Relaxed structures from a DFT study of an O vacancy near the interface of amorphous HfO2 on amorphous InGaZnO4

They can include metastable forms and reference structures, such as a clean host or a free molecule. Learned potentials proposed many of the starting structures, and made any amorphous part.

A reaction's end (Ga20HHf40In20O159Zn20, charge +1), relaxed in r2SCAN:
260
Lattice="11 0 0 0 11 0 0 0 26.3517" pbc="T T T"
O 7.873 1.036 0.053
O 6.056 8.399 0.104
In 1.726 9.312 0.237
O 4.388 5.706 0.439
O 5.17 0.095 0.461
Ga 0.887 4.339 0.722
O 3.442 8.265 0.668
In 9.527 2.177 0.877
O 10.391 5.603 0.896
Zn 5.225 2.032 0.997
O 0.216 7.968 1.119
O 7.626 9.779 1.53
Zn 6.983 7.515 1.603
O 7.186 5.441 1.696
In 4.836 9.575 1.815
O 0.745 10.301 1.847
In 1.881 1.05 1.903
In 9.698 9.575 1.851
Zn 7.263 0.61 2.044
O 0.76 2.853 1.993
O 1.851 5.37 1.994
O 3.656 2.162 2.203
Ga 9.001 5.524 2.239
In 3.641 6.608 2.203
O 6.622 2.444 2.344
O 8.794 7.471 2.307
Ga 0.653 6.772 2.473
O 9.255 0.861 2.622
O 9.229 3.674 2.643
O 5.359 7.762 2.788
O 3.194 10.449 2.837
Zn 2.951 3.779 2.915
Zn 6.179 4.233 2.898
O 1.983 7.832 3.137
O 5.839 10.88 3.372
O 4.499 4.908 3.479
O 10.459 5.941 3.648
Ga 1.606 9.621 3.576
Zn 4.217 0.939 3.715
Zn 8.124 2.477 3.82
In 0.104 3.859 3.795
O 10.329 9.315 3.928
O 1.208 0.636 4.087
O 7.66 6.028 4.536
In 9.118 7.63 4.514
In 10.172 0.402 4.571
O 1.995 4.006 4.606
In 5.787 7.223 4.762
Ga 6.83 10.418 4.819
O 6.76 3.324 5.008
O 3.671 6.86 4.977
O 7.287 8.695 5.004
O 8.148 0.739 5.196
O 10.192 2.638 5.191
O 3.714 1.738 5.392
O 2.038 9.454 5.449
In 3.638 4.849 5.563
Ga 7.261 4.851 5.892
Zn 5.405 2.232 6.017
In 1.967 0.678 6.076
Ga 2.982 8.039 6.152
O 5.941 0.16 6.274
O 5.643 5.65 6.336
O 9.922 7.544 6.468
O 10.926 10.772 6.498
O 4.729 8.532 6.744
Zn 0.377 8.837 6.725
Ga 10.614 3.076 6.928
Ga 7.706 1.073 7.037
O 0.106 4.785 7.34
O 8.35 4.918 7.388
O 1.805 7.481 7.441
Ga 4.776 10.257 7.379
O 0.952 1.94 7.63
O 3.301 4.578 7.601
Ga 9.794 6.104 7.557
O 6.44 2.337 7.663
Zn 5.558 7.005 7.742
O 3.055 10.809 7.71
O 9.176 2.207 7.787
O 8.412 10.647 7.981
Zn 1.727 5.644 8.099
In 10.352 0.401 8.435
O 7.244 7.355 8.638
In 7.779 3.511 8.919
O 0.579 9.544 8.867
O 5.617 10.573 8.956
In 7.33 9.337 9.052
Zn 1.95 2.375 9.172
Ga 4.218 4.606 9.281
O 4.602 6.509 9.324
O 10.354 6.552 9.311
Ga 2.352 10.066 9.268
Zn 5.417 1.509 9.412
O 3.856 2.747 9.565
O 6.102 4.51 10.011
Ga 0.074 8.149 9.959
O 3.63 8.982 10.008
O 2.426 5.491 10.109
O 7.117 1.989 10.246
O 2.041 0.505 10.34
O 9.929 0.693 10.439
H 8.839 7.871 10.38
In 6.525 6.633 10.607
Ga 3.261 7.196 10.561
O 9.311 8.714 10.569
O 8.89 3.956 10.719
O 1.216 2.868 10.918
Ga 9.393 5.754 10.873
O 6.512 8.923 10.941
O 1.467 7.936 11.133
Ga 4.911 9.922 11.093
O 5.005 0.744 11.29
In 8.108 0.649 11.394
Zn 0.517 0.473 11.546
In 3.308 1.881 11.573
Ga 1.661 4.519 11.59
Zn 6.862 3.386 11.695
O 10.917 5.266 11.905
O 4.629 6.767 11.914
O 3.435 3.958 12.132
In 9.975 3.203 12.416
O 10.988 9.792 12.579
In 8.881 8.647 12.777
O 4.331 9.434 12.78
O 7.963 2.142 12.917
Ga 4.5 5.201 12.86
Ga 1.069 8.277 12.996
O 7.908 10.473 13.062
O 10.858 1.498 13.16
O 6.213 4.494 13.161
O 7.303 7.372 13.169
O 2.659 0.983 13.336
O 2.02 6.631 13.445
Zn 5.586 8.164 13.382
O 10.421 7.433 13.505
O 1.139 3.879 13.559
Zn 7.813 5.683 13.822
O 9.403 4.536 14.01
Zn 10.435 10.786 14.085
Hf 0.244 5.659 14.174
Zn 3.385 10.316 14.152
Hf 1.483 2.123 14.475
Hf 7.439 0.969 14.652
O 4.259 5.465 14.7
O 1.908 8.858 14.665
O 5.672 2.237 15.083
Hf 3.033 7.106 15.234
O 4.826 8.126 15.221
Hf 5.665 4.208 15.415
O 9.016 10.881 15.386
O 0.736 0.312 15.542
O 7.341 5.209 15.704
O 6.115 10.818 15.736
O 8.445 2.337 15.764
O 2.917 2.608 15.848
O 1.675 5.64 15.831
O 0.108 2.774 15.915
O 10.21 5.978 15.943
O 3.41 10.671 16.062
Hf 9.215 4.227 16.237
Hf 4.556 1.232 16.542
Hf 10.034 1.15 16.619
Hf 5.845 9.017 16.746
Hf 1.359 9.706 16.721
O 7.577 8.143 16.803
O 2.467 7.853 17.09
O 10.855 8.242 17.114
O 5.383 4.24 17.344
Hf 1.793 3.327 17.495
Hf 0.628 6.389 17.462
O 10.905 4.3 17.663
O 10.501 10.575 17.828
O 5.138 7.37 17.877
O 5.872 1.441 18.043
O 8.313 4.573 17.976
Hf 9.064 8.757 18.101
Hf 6.744 6.048 18.165
O 9.35 1.968 18.323
O 3.484 2.245 18.269
O 2.277 10.242 18.347
O 5.128 9.887 18.518
O 1.04 1.928 18.625
O 2.132 5.123 18.554
O 7.993 10.399 18.573
Hf 3.578 8.473 19.015
O 8.125 7.177 19.131
Hf 5.226 3.176 19.172
Hf 9.844 3.774 19.334
O 10.6 6.093 19.311
O 1.678 7.742 19.647
Hf 9.675 0.403 19.663
Hf 2.572 0.813 19.691
O 5.861 5.246 19.706
Hf 6.326 0.218 19.758
O 9.988 8.877 19.966
O 6.858 2.476 20.169
O 4.572 1.251 20.371
Hf 1.402 5.747 20.385
O 8.64 4.781 20.547
O 0.526 0.134 20.604
O 4.279 7.553 20.642
O 3.018 9.891 20.601
O 0.454 4.007 20.716
O 9.702 2.191 20.781
O 4.163 3.808 20.794
O 8.118 0.154 20.936
Hf 9.267 6.706 20.892
Hf 0.804 9.09 21.025
O 2.278 1.971 21.376
O 5.989 9.9 21.438
Hf 4.676 5.694 21.611
Hf 7.541 3.524 21.74
O 0.176 7.005 21.735
O 7.893 7.811 21.836
Hf 0.394 2.22 21.888
O 2.556 5.917 21.997
Hf 4.13 2.313 22.329
O 6.521 5.182 22.289
Hf 4.189 9.207 22.261
Hf 7.905 9.757 22.4
O 2.086 8.669 22.589
O 10.073 9.531 22.56
O 4.032 0.202 22.834
O 6.16 2.402 22.869
O 8.977 5.651 22.861
O 5.091 7.367 23.087
O 4.157 4.272 23.217
O 8.702 2.898 23.274
O 0.618 0.798 23.45
O 0.408 3.387 23.519
Hf 1.536 6.952 23.464
Hf 7.263 6.704 23.556
O 8.518 0.098 24.01
O 7.269 8.736 24.115
O 3.26 2.098 24.289
Hf 9.692 4.417 24.354
Hf 10.402 10.406 24.368
O 3.961 9.248 24.504
O 6.12 0.285 24.559
Hf 7.298 1.983 24.587
O 0.102 6.011 24.607
O 2.958 6.326 24.704
Hf 4.12 0.224 24.869
O 5.903 5.826 24.885
O 0.617 8.616 24.879
Hf 1.203 2.054 25.007
Hf 4.011 4.34 25.187
O 8.496 6.315 25.268
Hf 4.591 7.406 25.318
O 8.252 3.581 25.641
O 5.575 3.047 25.717
Hf 7.275 10.01 25.785
O 10.783 0.806 25.91
O 10.758 3.348 25.924
Hf 10.158 7.265 25.872
O 9.305 9.241 25.903
O 2.274 3.672 26.017
O 2.374 0.377 26.11
Zn 6.88 4.836 26.246

A reaction's end (Ga20HHf40In20O159Zn20, charge +1), relaxed in r2SCAN:
260
Lattice="11 0 0 0 11 0 0 0 26.3517" pbc="T T T"
O 7.872 1.047 0.054
O 6.058 8.405 0.1
In 1.726 9.322 0.239
O 4.386 5.715 0.437
O 5.18 0.094 0.46
Ga 0.881 4.352 0.716
O 3.442 8.275 0.67
In 9.526 2.18 0.884
O 10.385 5.61 0.893
Zn 5.237 2.031 0.992
O 0.215 7.976 1.121
O 7.629 9.786 1.532
Zn 6.991 7.524 1.596
O 7.191 5.448 1.688
In 4.842 9.581 1.821
O 0.746 10.312 1.849
In 1.885 1.058 1.908
In 9.7 9.58 1.861
O 0.766 2.863 1.988
O 1.851 5.384 1.985
Zn 7.27 0.608 2.065
O 3.664 2.169 2.193
Ga 9.002 5.53 2.245
In 3.643 6.617 2.205
O 6.627 2.438 2.349
O 8.796 7.476 2.312
Ga 0.658 6.785 2.477
O 9.259 0.871 2.637
O 9.229 3.678 2.643
O 5.367 7.764 2.78
O 3.202 10.462 2.829
Zn 2.95 3.789 2.892
Zn 6.185 4.228 2.871
O 1.987 7.845 3.141
O 5.847 10.876 3.396
O 4.512 4.901 3.461
O 10.467 5.947 3.648
Ga 1.615 9.637 3.579
Zn 4.23 0.953 3.709
Zn 8.141 2.471 3.836
In 0.107 3.861 3.791
O 10.34 9.316 3.932
O 1.224 0.644 4.095
O 7.678 6.005 4.527
In 9.132 7.626 4.522
In 10.19 0.401 4.589
O 2.001 4.015 4.587
In 5.804 7.198 4.743
Ga 6.833 10.398 4.844
O 6.78 3.283 5.038
O 3.69 6.849 4.953
O 7.294 8.672 4.998
O 8.164 0.703 5.218
O 10.191 2.647 5.189
O 3.737 1.752 5.388
O 2.077 9.474 5.441
In 3.658 4.83 5.538
Ga 7.272 4.83 5.884
Zn 5.424 2.192 6.049
In 2.018 0.661 6.09
Ga 3.002 8.041 6.119
O 5.971 0.112 6.332
O 5.646 5.62 6.315
O 9.916 7.551 6.481
O 10.966 10.768 6.502
O 4.743 8.508 6.738
Zn 0.394 8.83 6.752
Ga 10.62 3.081 6.927
Ga 7.721 1.018 7.065
O 0.079 4.795 7.372
O 8.342 4.909 7.391
O 1.818 7.474 7.394
Ga 4.862 10.183 7.48
O 0.977 1.953 7.616
O 3.294 4.548 7.571
Ga 9.766 6.121 7.583
O 6.436 2.274 7.706
Zn 5.548 6.988 7.71
O 3.142 10.805 7.738
O 9.18 2.199 7.769
Zn 1.727 5.644 8.042
O 8.459 10.633 8.033
In 10.393 0.415 8.437
O 7.216 7.288 8.629
In 7.791 3.482 8.906
O 0.61 9.565 8.865
O 5.742 10.438 9.059
Zn 1.93 2.36 9.201
Ga 4.203 4.569 9.24
In 7.562 9.212 9.168
O 4.569 6.482 9.29
O 10.271 6.632 9.331
Ga 2.37 10.081 9.273
Zn 5.463 1.446 9.431
O 3.856 2.723 9.576
O 6.078 4.467 9.984
Ga 10.935 8.275 10.025
O 3.629 8.965 10.007
O 2.398 5.481 10.05
O 2.092 0.545 10.329
O 7.162 1.967 10.256
O 10.075 0.92 10.419
In 6.437 6.561 10.535
Ga 3.203 7.187 10.513
O 9.293 9.003 10.528
O 8.881 4.014 10.693
Ga 9.31 5.827 10.812
O 1.125 2.905 10.916
O 6.54 8.795 11.044
O 1.413 7.906 11.111
Ga 4.952 9.887 11.067
O 5.027 0.715 11.291
In 8.285 0.689 11.366
Ga 1.64 4.547 11.521
Zn 0.596 0.495 11.581
In 3.355 1.883 11.582
Zn 6.851 3.341 11.696
O 10.917 5.343 11.89
O 4.558 6.741 11.889
O 3.38 3.966 12.116
In 10.031 3.22 12.335
In 8.443 8.536 12.381
H 10.451 6.841 12.51
O 0.199 9.864 12.601
O 4.281 9.423 12.751
O 7.946 2.14 12.912
Ga 4.474 5.182 12.85
Ga 1.151 8.343 12.984
O 8.051 10.488 13.015
O 6.178 4.464 13.136
O 10.781 1.49 13.177
O 2.652 0.99 13.315
O 10.356 7.418 13.307
O 7.179 7.34 13.408
Zn 5.439 8.081 13.396
O 1.962 6.647 13.494
O 1.103 3.827 13.569
Zn 7.817 5.626 13.798
O 9.423 4.529 13.978
Zn 10.206 10.703 13.96
Zn 3.382 10.319 14.149
Hf 0.318 5.556 14.229
Hf 1.413 2.029 14.486
Hf 7.398 0.995 14.632
O 4.252 5.485 14.685
O 1.895 8.831 14.716
O 5.63 2.244 15.075
Hf 3.013 7.102 15.294
O 4.758 8.153 15.259
Hf 5.649 4.216 15.411
O 8.934 10.878 15.396
O 0.654 0.285 15.515
O 7.34 5.176 15.685
O 6.064 10.817 15.705
O 8.392 2.346 15.758
O 2.857 2.582 15.84
O 0.055 2.775 15.919
O 1.691 5.568 15.872
O 10.225 5.977 15.915
O 3.348 10.696 16.047
Hf 9.197 4.22 16.23
Hf 4.516 1.239 16.536
Hf 9.982 1.134 16.59
Hf 1.315 9.719 16.718
Hf 5.836 9.028 16.758
O 7.536 8.086 16.856
O 2.414 7.831 17.123
O 10.817 8.236 17.115
O 5.357 4.259 17.335
Hf 1.771 3.342 17.486
Hf 0.606 6.391 17.485
O 10.885 4.316 17.662
O 10.484 10.581 17.819
O 5.098 7.383 17.878
O 5.849 1.453 18.03
O 8.303 4.595 17.969
Hf 9.042 8.752 18.12
Hf 6.738 6.079 18.164
O 9.332 1.972 18.309
O 3.466 2.262 18.259
O 2.253 10.251 18.34
O 5.106 9.902 18.508
O 1.025 1.96 18.645
O 2.113 5.13 18.571
O 7.966 10.399 18.553
Hf 3.553 8.483 19.02
Hf 5.209 3.191 19.162
O 8.111 7.18 19.166
Hf 9.832 3.769 19.329
O 10.586 6.112 19.316
Hf 9.669 0.407 19.652
Hf 2.554 0.827 19.687
O 5.846 5.265 19.699
O 1.66 7.752 19.665
Hf 6.311 0.235 19.75
O 9.975 8.914 19.964
O 6.842 2.484 20.158
O 4.556 1.262 20.363
Hf 1.389 5.755 20.398
O 8.631 4.776 20.546
O 0.517 0.149 20.604
O 4.267 7.569 20.645
O 3.004 9.906 20.6
O 0.427 4.022 20.726
O 9.694 2.189 20.771
O 4.157 3.819 20.792
O 8.107 0.16 20.92
Hf 9.255 6.694 20.913
Hf 0.789 9.105 21.036
O 2.266 1.984 21.377
O 5.98 9.914 21.433
Hf 4.67 5.705 21.607
Hf 7.522 3.527 21.736
O 0.164 7.015 21.744
O 7.891 7.822 21.842
Hf 0.382 2.225 21.886
O 2.55 5.928 22.001
Hf 4.119 2.322 22.326
O 6.516 5.194 22.285
Hf 4.181 9.217 22.259
Hf 7.898 9.77 22.395
O 2.079 8.681 22.592
O 10.071 9.544 22.559
O 4.025 0.213 22.833
O 6.151 2.407 22.867
O 8.969 5.661 22.863
O 5.087 7.379 23.086
O 4.152 4.281 23.215
O 8.694 2.907 23.264
O 0.612 0.807 23.45
O 0.4 3.393 23.519
Hf 1.53 6.965 23.471
Hf 7.253 6.719 23.559
O 8.514 0.111 24.005
O 7.262 8.752 24.111
O 3.255 2.108 24.288
Hf 9.689 4.421 24.35
Hf 10.395 10.414 24.371
O 3.957 9.258 24.504
O 6.117 0.296 24.558
Hf 7.295 1.993 24.585
O 0.094 6.019 24.607
O 2.953 6.338 24.706
Hf 4.118 0.234 24.868
O 5.894 5.833 24.881
O 0.613 8.623 24.882
Hf 1.199 2.061 25.007
Hf 4.01 4.348 25.185
O 8.485 6.332 25.269
Hf 4.585 7.416 25.321
O 8.247 3.593 25.631
O 5.573 3.054 25.714
Hf 7.27 10.022 25.786
O 10.781 0.811 25.912
O 10.751 3.353 25.924
Hf 10.152 7.273 25.875
O 9.3 9.25 25.903
O 2.267 3.685 26.011
O 2.374 0.387 26.11
Zn 6.885 4.854 26.236

A reaction's end (Ga20HHf40In20O159Zn20, charge +1), relaxed in r2SCAN:
260
Lattice="11 0 0 0 11 0 0 0 26.3517" pbc="T T T"
O 7.874 1.046 0.055
O 6.054 8.405 0.102
In 1.722 9.319 0.239
O 4.383 5.711 0.435
O 5.175 0.095 0.465
Ga 0.877 4.345 0.717
O 3.439 8.272 0.667
In 9.529 2.174 0.884
O 10.383 5.606 0.889
Zn 5.227 2.032 0.993
O 0.208 7.972 1.123
O 7.627 9.786 1.532
Zn 6.975 7.509 1.593
O 7.181 5.439 1.684
In 4.838 9.578 1.821
In 1.881 1.054 1.908
In 9.695 9.574 1.856
O 0.741 10.307 1.851
O 0.751 2.854 1.985
O 1.844 5.376 1.99
Zn 7.261 0.608 2.06
O 3.656 2.168 2.199
Ga 8.995 5.524 2.231
In 3.635 6.612 2.197
O 8.783 7.468 2.305
O 6.615 2.439 2.351
Ga 0.651 6.78 2.478
O 9.246 0.876 2.643
O 9.222 3.677 2.639
O 5.354 7.759 2.783
O 3.199 10.458 2.835
Zn 2.949 3.788 2.904
Zn 6.173 4.228 2.878
O 1.984 7.839 3.138
O 5.842 10.876 3.396
O 4.503 4.907 3.474
O 10.454 5.945 3.646
Ga 1.613 9.63 3.578
Zn 4.226 0.952 3.714
Zn 8.131 2.467 3.831
In 0.097 3.858 3.788
O 10.32 9.312 3.929
O 1.216 0.636 4.094
O 7.651 6.006 4.532
In 9.105 7.625 4.508
In 10.178 0.398 4.585
O 1.987 4.006 4.591
In 5.777 7.193 4.751
Ga 6.826 10.398 4.846
O 6.771 3.278 5.034
O 3.665 6.841 4.977
O 7.272 8.668 5.003
O 8.158 0.696 5.232
O 10.184 2.646 5.189
O 3.726 1.751 5.393
O 2.051 9.458 5.447
In 3.631 4.824 5.561
Ga 7.253 4.824 5.883
In 2.002 0.657 6.086
Zn 5.418 2.191 6.052
Ga 2.986 8.036 6.144
O 5.958 0.121 6.329
O 5.627 5.607 6.331
O 9.899 7.554 6.466
O 10.942 10.779 6.499
O 4.737 8.5 6.743
Zn 0.371 8.839 6.74
Ga 10.612 3.07 6.929
Ga 7.713 1.013 7.078
O 0.072 4.784 7.376
O 8.329 4.918 7.388
O 1.797 7.479 7.419
Ga 9.766 6.112 7.543
Ga 4.851 10.183 7.47
O 0.969 1.946 7.624
O 3.25 4.534 7.592
O 6.44 2.289 7.707
Zn 5.547 6.979 7.721
O 3.12 10.783 7.721
O 9.169 2.201 7.777
Zn 1.709 5.652 8.078
O 8.433 10.628 8.069
In 10.371 0.425 8.444
O 7.193 7.265 8.696
O 0.565 9.573 8.839
In 7.774 3.513 8.92
O 5.722 10.458 9.043
Zn 1.983 2.339 9.171
In 7.538 9.207 9.223
Ga 2.343 10.041 9.247
Ga 4.157 4.581 9.274
O 4.484 6.485 9.26
O 10.338 6.641 9.282
Zn 5.46 1.442 9.419
O 3.897 2.723 9.563
Ga 10.9 8.316 10.022
O 3.595 8.939 9.999
O 6.097 4.558 10.058
O 2.383 5.431 10.121
O 2.08 0.485 10.318
O 7.121 2.029 10.284
O 10.008 0.898 10.435
Ga 3.126 7.174 10.542
O 8.975 4.007 10.62
In 6.271 6.664 10.557
O 9.245 8.927 10.572
Ga 9.649 5.713 10.744
O 1.283 2.807 10.944
O 6.44 8.782 11.009
O 1.367 7.93 11.092
Ga 4.899 9.882 11.058
O 5.026 0.707 11.284
H 8.353 6.488 11.261
In 8.201 0.679 11.364
Zn 0.568 0.548 11.559
In 3.339 1.845 11.572
Ga 1.7 4.447 11.641
Zn 6.766 3.372 11.717
O 10.979 5.234 11.912
O 4.511 6.752 11.894
O 3.476 3.918 12.153
In 9.903 3.212 12.417
In 8.798 8.627 12.618
O 0.062 9.857 12.56
O 4.288 9.438 12.763
O 7.95 2.175 12.896
Ga 4.474 5.213 12.884
Ga 1.042 8.304 12.972
O 7.898 10.497 13.012
O 10.818 1.538 13.182
O 6.204 4.532 13.163
O 7.262 7.379 13.216
O 2.629 0.988 13.329
O 2.001 6.668 13.436
O 10.375 7.445 13.409
Zn 5.571 8.21 13.383
O 1.162 3.908 13.588
Zn 7.802 5.719 13.872
O 9.39 4.568 13.991
Zn 3.347 10.319 14.142
Zn 10.393 10.772 14.053
Hf 0.233 5.693 14.158
Hf 1.457 2.129 14.476
Hf 7.415 0.971 14.625
O 4.242 5.482 14.715
O 1.873 8.867 14.678
O 5.65 2.246 15.065
Hf 3.015 7.138 15.234
O 4.809 8.151 15.223
Hf 5.648 4.215 15.42
O 8.984 10.883 15.36
O 0.703 0.318 15.53
O 8.422 2.347 15.738
O 7.324 5.212 15.728
O 6.102 10.827 15.722
O 1.655 5.675 15.818
O 2.895 2.611 15.851
O 0.084 2.779 15.921
O 10.192 5.991 15.928
O 3.386 10.688 16.052
Hf 9.215 4.229 16.236
Hf 4.539 1.241 16.536
Hf 10.001 1.149 16.592
Hf 5.842 9.024 16.747
Hf 1.341 9.724 16.717
O 7.565 8.133 16.812
O 2.456 7.87 17.095
O 10.841 8.251 17.113
O 5.361 4.237 17.342
Hf 1.782 3.333 17.501
Hf 0.618 6.402 17.457
O 10.9 4.319 17.653
O 10.49 10.588 17.815
O 5.13 7.378 17.872
O 5.861 1.447 18.036
O 8.315 4.578 17.974
Hf 9.055 8.76 18.104
Hf 6.744 6.059 18.155
O 9.344 1.979 18.305
O 3.473 2.247 18.268
O 2.265 10.26 18.344
O 2.125 5.134 18.548
O 5.119 9.896 18.513
O 7.983 10.406 18.56
O 1.029 1.959 18.657
Hf 3.568 8.484 19.011
O 8.119 7.18 19.135
Hf 5.218 3.18 19.17
Hf 9.846 3.778 19.328
O 10.594 6.103 19.31
O 1.669 7.754 19.648
Hf 9.675 0.413 19.65
Hf 2.566 0.823 19.694
O 5.858 5.25 19.695
Hf 6.322 0.228 19.753
O 9.982 8.896 19.961
O 6.852 2.479 20.164
O 4.567 1.259 20.371
Hf 1.397 5.759 20.381
O 8.639 4.781 20.542
O 0.52 0.142 20.604
O 4.274 7.561 20.636
O 3.014 9.9 20.599
O 0.447 4.022 20.722
O 9.7 2.196 20.768
O 4.158 3.816 20.792
O 8.117 0.158 20.925
Hf 9.261 6.704 20.893
Hf 0.795 9.099 21.026
O 2.273 1.978 21.384
O 5.986 9.91 21.435
Hf 4.673 5.702 21.604
Hf 7.536 3.53 21.735
O 0.17 7.014 21.734
O 7.892 7.819 21.835
Hf 0.388 2.229 21.885
O 2.553 5.926 21.993
Hf 4.126 2.321 22.329
O 6.518 5.191 22.283
Hf 4.185 9.214 22.257
Hf 7.903 9.765 22.394
O 2.082 8.678 22.588
O 10.071 9.538 22.56
O 4.029 0.21 22.835
O 6.159 2.41 22.869
O 8.972 5.656 22.857
O 5.087 7.376 23.082
O 4.153 4.28 23.214
O 8.706 2.9 23.26
O 0.612 0.806 23.45
O 0.408 3.394 23.518
Hf 1.532 6.96 23.461
Hf 7.258 6.714 23.554
O 8.515 0.109 24.007
O 7.263 8.748 24.111
O 3.259 2.107 24.292
Hf 9.69 4.422 24.347
Hf 10.398 10.411 24.368
O 3.959 9.255 24.502
O 6.117 0.296 24.562
Hf 7.304 1.987 24.58
O 0.098 6.017 24.603
O 2.954 6.334 24.702
Hf 4.119 0.23 24.87
O 5.897 5.836 24.88
O 0.614 8.623 24.881
Hf 1.199 2.058 25.007
Hf 4.004 4.345 25.183
O 8.491 6.33 25.262
Hf 4.586 7.414 25.315
O 8.245 3.592 25.622
O 5.571 3.059 25.72
Hf 7.272 10.018 25.786
O 10.783 0.807 25.913
O 10.748 3.348 25.921
Hf 10.154 7.271 25.869
O 9.3 9.248 25.903
O 2.265 3.681 26.014
O 2.374 0.383 26.111
Zn 6.867 4.833 26.235
